Relaxed structures: R-3m CaCN2(11-20) on I4/m Ga2Te5(101)

4 cells of CaCN2(11-20) on 3 of Ga2Te5(101), with [1-10-1] along [10-1]; the film is strained by +3.5% and −2.4% in the plane and +0.5% along its normal. The learned potential PET-MAD placed the film on the substrate, for up to three pairs of terminations. DFT then relaxed up to 6 Å on each side of the interface, with the rest of the substrate held and the rest of the film rigid, and the same atoms of each slab alone.

The interface (40 C, 40 Ca, 30 Ga, 80 N and 75 Te atoms), relaxed in r2SCAN+rVV10:
265
Lattice="8.4019 6.383 0 -11.4748 6.383 0 0 0 57.6" pbc="T T F"
Te -3.175 4.487 7.067
Te 3.451 4.487 7.067
Te -1.399 10.87 7.067
Te -0.079 1.798 8.063
Te -4.928 8.181 8.063
Te 1.697 8.181 8.063
Ga -4.316 2.756 8.505
Ga 2.31 2.756 8.505
Ga -2.539 9.139 8.505
Te -7.617 4.567 8.865
Te -0.991 4.567 8.865
Te 5.634 4.567 8.865
Te -8.147 7.334 10.094
Te -1.522 7.334 10.094
Te 5.104 7.334 10.094
Ga 0.714 0.62 10.323
Ga -4.135 7.003 10.323
Ga 2.491 7.003 10.323
Te -4.94 4.558 10.734
Te 1.685 4.557 10.734
Te -3.164 10.941 10.734
Te -0.242 1.681 12.564
Te -5.091 8.064 12.564
Te 1.534 8.064 12.564
Ga -5.906 5.58 12.981
Ga 0.72 5.58 12.981
Ga 7.345 5.58 12.981
Te -8.517 5.309 13.318
Te -1.892 5.309 13.318
Te 4.734 5.309 13.318
Te 2.256 1.714 14.284
Te -2.593 8.097 14.284
Te 4.033 8.097 14.284
Te -5.071 4.502 15.25
Te 1.555 4.502 15.25
Te -3.295 10.885 15.25
Ga -1.057 4.231 15.587
Ga 5.569 4.231 15.587
Ga 0.72 10.614 15.587
Te -1.871 1.747 16.004
Te -6.721 8.13 16.004
Te -0.095 8.13 16.004
Te -8.644 5.365 17.777
Te -2.018 5.365 17.777
Te 4.607 5.365 17.777
Ga -2.833 2.881 18.193
Ga 3.793 2.881 18.193
Ga -1.057 9.264 18.193
Te 1.181 2.61 18.531
Te -3.668 8.993 18.531
Te 2.958 8.993 18.531
Te -6.146 5.398 19.497
Te 0.48 5.398 19.497
Te 7.105 5.398 19.497
Te -1.998 1.803 20.462
Te -6.847 8.186 20.462
Te -0.222 8.186 20.462
Ga 2.016 1.532 20.8
Ga -2.833 7.915 20.8
Ga 3.793 7.915 20.8
Te -3.648 5.431 21.216
Te 2.978 5.431 21.216
Te -1.871 11.814 21.216
Te 1.055 2.666 22.99
Te -3.794 9.049 22.99
Te 2.831 9.049 22.99
Ga 0.24 0.182 23.406
Ga -4.609 6.565 23.406
Ga 2.016 6.565 23.406
Te -7.221 6.294 23.744
Te -0.595 6.294 23.744
Te 6.03 6.294 23.744
Te -3.073 2.699 24.709
Te 3.553 2.699 24.709
Te -1.297 9.082 24.709
Te -3.774 5.487 25.675
Te 2.851 5.487 25.675
Te -1.998 11.87 25.675
Ga -6.386 5.216 26.012
Ga 0.24 5.216 26.012
Ga 6.865 5.216 26.012
Te -0.575 2.732 26.429
Te -5.424 9.115 26.429
Te 1.201 9.115 26.429
Te -0.694 6.404 28.125
Te -7.388 6.281 28.23
Te 5.88 6.231 28.269
Ga -1.503 3.977 28.566
Ga 0.182 10.194 28.646
Te -4.15 3.634 28.712
Ga -6.403 10.12 28.72
Te 2.461 3.571 29.068
Te -2.413 9.888 29.203
Te -4.888 6.295 29.989
Te 1.799 6.438 30.04
Te -3.031 12.679 30.026
Ga -3.123 1.89 30.314
Te -0.747 2.78 30.817
Te 1.029 9.156 30.963
Te -5.652 9.023 31.058
Te -2.208 6.174 31.292
Ga 3.086 2.527 31.381
Ga -1.572 8.682 31.459
Te -9.039 6.348 31.688
Te 4.196 6.543 31.768
N 2.804 3.216 33.179
N -2.163 9.227 33.271
Ca -3.368 11.343 33.74
C 2.91 4.317 33.764
C -2.523 8.209 33.93
Ca 2.266 7.76 34.018
C -1.247 1.622 34.12
Ca -1.963 4.847 34.107
N -6.263 5.767 34.145
N 6.807 6.831 34.052
Ca -7.541 7.654 34.114
N -0.898 2.794 34.203
C -6.683 4.615 34.163
N 1.291 9.851 34.202
N 2.966 5.326 34.429
N -2.807 7.24 34.578
N -4.871 10.565 35.52
Ca 5.127 6.2 35.65
N -1.88 11.592 35.648
C -4.032 3.078 35.713
Ca 0.909 3.14 35.699
C -9.757 6.316 35.713
N 3.891 8.33 35.675
C -5.48 9.51 35.657
Ca -0.54 9.506 35.662
N -3.552 4.207 35.767
N -0.373 5.212 35.84
C 0.163 6.312 35.824
Ca -4.726 6.372 35.822
N -9.23 7.424 35.775
N 0.7 7.41 35.786
N -6.094 8.456 35.802
C -1.159 1.469 37.548
N 2.476 3.62 37.55
N 6.672 6.764 37.524
N -2.118 9.009 37.521
Ca -3.444 11.081 37.519
N -0.588 2.557 37.581
C -6.899 4.728 37.584
Ca -1.928 4.659 37.614
C 3.038 4.713 37.578
N -6.346 5.825 37.597
N 3.604 5.801 37.6
Ca -7.667 7.923 37.613
C -2.647 7.903 37.61
Ca 2.295 7.916 37.575
N 0.949 10.015 37.578
N -3.177 6.801 37.697
C -4.021 3.103 39.403
Ca 0.948 3.104 39.402
N -3.45 4.192 39.403
N -0.39 5.206 39.404
C -9.758 6.295 39.403
Ca -4.79 6.295 39.402
C 0.18 6.295 39.403
Ca 5.149 6.295 39.402
N -9.188 7.383 39.403
N 0.751 7.383 39.403
N -6.128 8.398 39.404
N 3.811 8.397 39.404
C -5.557 9.486 39.403
Ca -0.589 9.487 39.402
N -4.987 10.575 39.403
N -1.926 11.589 39.404
C -1.152 1.507 41.246
N -0.582 2.596 41.246
N 2.479 3.61 41.247
C -6.889 4.699 41.246
Ca -1.921 4.699 41.245
C 3.049 4.699 41.246
N -6.319 5.788 41.246
N 3.619 5.788 41.246
N -3.259 6.802 41.247
N 6.679 6.802 41.247
Ca -7.658 7.891 41.245
C -2.688 7.89 41.246
Ca 2.28 7.891 41.245
N -2.118 8.979 41.246
N 0.942 9.993 41.247
Ca -3.457 11.082 41.245
C -4.021 3.103 43.09
Ca 0.948 3.104 43.089
N -3.45 4.192 43.09
N -0.39 5.206 43.09
C -9.758 6.295 43.09
Ca -4.79 6.295 43.089
C 0.18 6.295 43.09
Ca 5.149 6.295 43.089
N -9.188 7.383 43.09
N 0.751 7.383 43.09
N -6.128 8.398 43.09
N 3.811 8.397 43.09
C -5.557 9.486 43.09
Ca -0.589 9.487 43.089
N -4.987 10.575 43.09
N -1.926 11.589 43.09
C -1.152 1.507 44.933
N -0.582 2.596 44.933
N 2.479 3.61 44.934
C -6.889 4.699 44.933
Ca -1.921 4.699 44.932
C 3.049 4.699 44.933
N -6.319 5.788 44.933
N 3.619 5.788 44.933
N -3.259 6.802 44.934
N 6.679 6.802 44.934
Ca -7.658 7.891 44.932
C -2.688 7.89 44.933
Ca 2.28 7.891 44.932
N -2.118 8.979 44.933
N 0.942 9.993 44.934
Ca -3.457 11.082 44.932
Ca 0.95 3.112 46.742
Ca -4.788 6.304 46.742
Ca 5.15 6.304 46.742
Ca -0.587 9.495 46.742
C -4.019 3.108 46.806
N -3.463 4.202 46.81
N -0.374 5.205 46.795
C -9.757 6.3 46.806
C 0.182 6.3 46.806
N -9.2 7.394 46.81
N 0.738 7.394 46.81
N -6.112 8.397 46.795
N 3.826 8.397 46.795
C -5.556 9.491 46.806
N -4.999 10.585 46.81
N -1.911 11.588 46.795
C -1.144 1.528 48.582
N -0.621 2.632 48.602
N 2.534 3.614 48.576
C -6.881 4.719 48.582
C 3.057 4.719 48.582
N -6.358 5.823 48.602
N 3.58 5.823 48.602
N -3.203 6.806 48.576
N 6.735 6.806 48.576
C -2.68 7.911 48.582
N -2.157 9.015 48.602
N 0.998 9.997 48.576
Ca -1.918 4.718 48.739
Ca -7.655 7.909 48.739
Ca 2.283 7.909 48.739
Ca -3.454 11.101 48.739
Ca 0.964 3.144 50.268
Ca -4.774 6.336 50.268
Ca 5.165 6.336 50.268
Ca -0.573 9.527 50.268
N -3.674 4.316 50.436
N -0.161 5.152 50.424
N -9.411 7.507 50.436
N 0.527 7.507 50.436
N -5.899 8.344 50.424
N 4.04 8.344 50.424
N -5.21 10.699 50.436
N -1.698 11.535 50.424
C -4.018 3.138 50.453
C -9.755 6.33 50.453
C 0.183 6.33 50.453
C -5.554 9.521 50.453

The strained slab of R-3m CaCN2(11-20) alone (40 C, 40 Ca and 80 N atoms), relaxed in r2SCAN+rVV10:
160
Lattice="8.4019 6.383 0 -11.4748 6.383 0 0 0 30.24" pbc="T T F"
C -1.169 1.542 6.908
N -0.83 2.722 6.911
N 2.701 3.552 6.929
C -6.905 4.734 6.908
C 3.033 4.734 6.908
N -6.567 5.914 6.911
N 3.371 5.914 6.911
N -3.037 6.743 6.929
N 6.901 6.743 6.929
C -2.705 7.925 6.908
N -2.366 9.105 6.911
N 1.164 9.935 6.929
Ca -1.919 4.738 7.034
Ca -7.656 7.93 7.034
Ca 2.282 7.93 7.034
Ca -3.455 11.121 7.034
Ca 0.935 3.125 8.586
Ca -4.802 6.316 8.586
Ca 5.136 6.316 8.586
Ca -0.601 9.508 8.586
C -4.028 3.127 8.713
N -3.498 4.231 8.7
N -0.361 5.216 8.722
C -9.765 6.319 8.713
C 0.173 6.319 8.713
N -9.235 7.422 8.7
N 0.703 7.422 8.7
N -6.098 8.408 8.722
N 3.84 8.408 8.722
C -5.564 9.51 8.713
N -5.034 10.614 8.7
N -1.897 11.599 8.722
C -1.17 1.521 10.508
N -0.613 2.616 10.502
N 2.475 3.616 10.516
C -6.908 4.712 10.508
C 3.031 4.712 10.508
N -6.351 5.808 10.502
N 3.587 5.808 10.502
N -3.263 6.807 10.516
N 6.676 6.807 10.516
C -2.707 7.904 10.508
N -2.15 8.999 10.502
N 0.938 9.999 10.516
Ca -1.938 4.713 10.552
Ca -7.675 7.904 10.552
Ca 2.263 7.904 10.552
Ca -3.474 11.095 10.552
C -4.041 3.109 12.355
Ca 0.928 3.109 12.354
N -3.47 4.198 12.355
N -0.41 5.212 12.355
C -9.778 6.301 12.355
Ca -4.81 6.301 12.354
C 0.16 6.301 12.355
Ca 5.129 6.301 12.354
N -9.208 7.389 12.355
N 0.731 7.389 12.355
N -6.148 8.403 12.355
N 3.791 8.403 12.355
C -5.577 9.492 12.355
Ca -0.609 9.492 12.354
N -5.007 10.581 12.355
N -1.947 11.595 12.355
C -1.172 1.513 14.198
N -0.602 2.602 14.198
N 2.458 3.616 14.199
C -6.909 4.705 14.198
Ca -1.941 4.705 14.197
C 3.029 4.705 14.198
N -6.339 5.794 14.198
N 3.599 5.794 14.198
N -3.279 6.808 14.199
N 6.659 6.808 14.199
Ca -7.678 7.897 14.197
C -2.708 7.896 14.198
Ca 2.26 7.897 14.197
N -2.138 8.985 14.198
N 0.922 9.999 14.199
Ca -3.477 11.088 14.197
C -4.041 3.109 16.041
Ca 0.928 3.109 16.041
N -3.47 4.198 16.042
N -0.41 5.212 16.042
C -9.778 6.301 16.041
Ca -4.81 6.301 16.041
C 0.16 6.301 16.041
Ca 5.129 6.301 16.041
N -9.208 7.389 16.042
N 0.731 7.389 16.042
N -6.148 8.403 16.042
N 3.791 8.403 16.042
C -5.577 9.492 16.041
Ca -0.609 9.492 16.041
N -5.007 10.581 16.042
N -1.947 11.595 16.042
C -1.172 1.513 17.885
N -0.602 2.602 17.885
N 2.458 3.616 17.886
C -6.909 4.705 17.885
Ca -1.941 4.705 17.884
C 3.029 4.705 17.885
N -6.339 5.794 17.885
N 3.599 5.794 17.885
N -3.279 6.808 17.886
N 6.659 6.808 17.886
Ca -7.678 7.897 17.884
C -2.708 7.896 17.885
Ca 2.26 7.897 17.884
N -2.138 8.985 17.885
N 0.922 9.999 17.886
Ca -3.477 11.088 17.884
Ca 0.929 3.118 19.694
N -0.395 5.211 19.747
Ca -4.808 6.31 19.694
Ca 5.13 6.31 19.694
N -6.132 8.403 19.747
N 3.806 8.403 19.747
Ca -0.607 9.501 19.694
N -1.931 11.594 19.747
C -4.04 3.114 19.758
N -3.483 4.208 19.762
C -9.777 6.305 19.758
C 0.161 6.305 19.758
N -9.22 7.4 19.762
N 0.718 7.4 19.762
C -5.576 9.497 19.758
N -5.019 10.591 19.762
C -1.164 1.534 21.533
N 2.514 3.62 21.528
C -6.902 4.725 21.533
C 3.037 4.725 21.533
N -3.223 6.812 21.528
N 6.715 6.812 21.528
C -2.701 7.917 21.533
N 0.978 10.003 21.528
N -0.641 2.638 21.554
N -6.378 5.829 21.554
N 3.56 5.829 21.554
N -2.177 9.021 21.554
Ca -1.938 4.724 21.691
Ca -7.675 7.915 21.691
Ca 2.263 7.915 21.691
Ca -3.474 11.107 21.691
Ca 0.944 3.15 23.22
Ca -4.794 6.342 23.22
Ca 5.145 6.342 23.22
Ca -0.593 9.533 23.22
C -4.038 3.144 23.405
N -3.694 4.322 23.388
N -0.181 5.158 23.376
C -9.776 6.336 23.405
C 0.163 6.336 23.405
N -9.431 7.513 23.388
N 0.507 7.513 23.388
N -5.919 8.349 23.376
N 4.019 8.349 23.376
C -5.575 9.527 23.405
N -5.23 10.705 23.388
N -1.718 11.541 23.376
